Relaxed point defects in Nb42Ge23Hf7 (Pm)

Each is one defect in a periodic cell, named by the atoms that it adds and removes. Nearby atoms may have rearranged, and its site needn't be the most stable one. Unless it was free, the lattice is the bulk crystal's, which may come from another functional.

One Nb vacancy (Ge23Hf7Nb41), relaxed in r2SCAN:
71
Lattice="0 -10.6841 0 -10.9672 0 -0.0061 -8.6642 0 -10.7606" pbc="T T T"
Ge -11.958 -7.135 -9.982
Ge -11.957 -3.603 -9.982
Ge -11.986 -0.027 -9.984
Nb -9.86 -8.936 -9.941
Nb -9.841 -5.369 -9.948
Nb -9.86 -1.802 -9.942
Nb -14.924 -7.145 -9.392
Nb -14.924 -3.592 -9.392
Nb -14.923 -0.027 -9.387
Nb -17.479 -8.903 -8.963
Nb -17.501 -5.369 -8.968
Nb -17.48 -1.835 -8.963
Ge -8.4 -7.151 -8.514
Ge -8.4 -3.587 -8.514
Ge -8.377 -0.027 -8.514
Nb -12.84 -8.922 -8.279
Nb -12.853 -5.369 -8.272
Nb -12.839 -1.815 -8.279
Nb -10.872 -7.147 -7.495
Nb -10.872 -3.591 -7.495
Nb -10.861 -0.027 -7.508
Ge -15.28 -8.928 -7.278
Ge -15.292 -5.369 -7.258
Ge -15.28 -1.81 -7.278
Nb -6.167 -7.158 -6.805
Nb -6.167 -3.579 -6.805
Nb -6.153 -0.027 -6.823
Hf -8.777 -8.935 -6.351
Hf -8.778 -1.803 -6.351
Hf -8.777 -5.369 -6.344
Nb -13.79 -0.027 -5.888
Nb -13.818 -7.16 -5.829
Ge -11.683 -5.369 -5.751
Nb -13.818 -3.578 -5.829
Ge -11.685 -8.929 -5.743
Ge -11.685 -1.808 -5.743
Nb -5.517 -8.926 -4.586
Ge -7.651 -7.156 -4.604
Ge -7.651 -3.582 -4.605
Nb -5.518 -1.812 -4.586
Ge -7.605 -0.027 -4.618
Nb -5.528 -5.369 -4.528
Nb -10.593 -7.148 -4.018
Nb -10.593 -3.589 -4.018
Nb -10.597 -0.027 -4.029
Nb -13.278 -9.012 -3.605
Nb -13.201 -5.369 -3.592
Nb -13.279 -1.726 -3.605
Ge -4.092 -7.182 -3.124
Ge -4.092 -3.556 -3.125
Nb -8.499 -8.952 -2.902
Nb -8.534 -5.369 -2.903
Nb -8.499 -1.786 -2.902
Nb -6.399 -0.027 -2.172
Nb -6.543 -7.141 -2.127
Nb -6.543 -3.597 -2.128
Ge -10.999 -8.929 -1.951
Ge -10.998 -1.809 -1.951
Ge -10.975 -5.369 -1.892
Nb -1.858 -7.158 -1.459
Nb -1.858 -3.58 -1.459
Nb -1.892 -0.027 -1.458
Hf -4.448 -5.369 -0.976
Hf -4.431 -8.902 -0.939
Hf -4.431 -1.836 -0.939
Nb -9.474 -7.165 -0.477
Nb -9.475 -3.572 -0.477
Hf -9.504 -0.027 -0.482
Ge -7.303 -8.947 -0.401
Ge -7.348 -5.369 -0.382
Ge -7.303 -1.791 -0.401
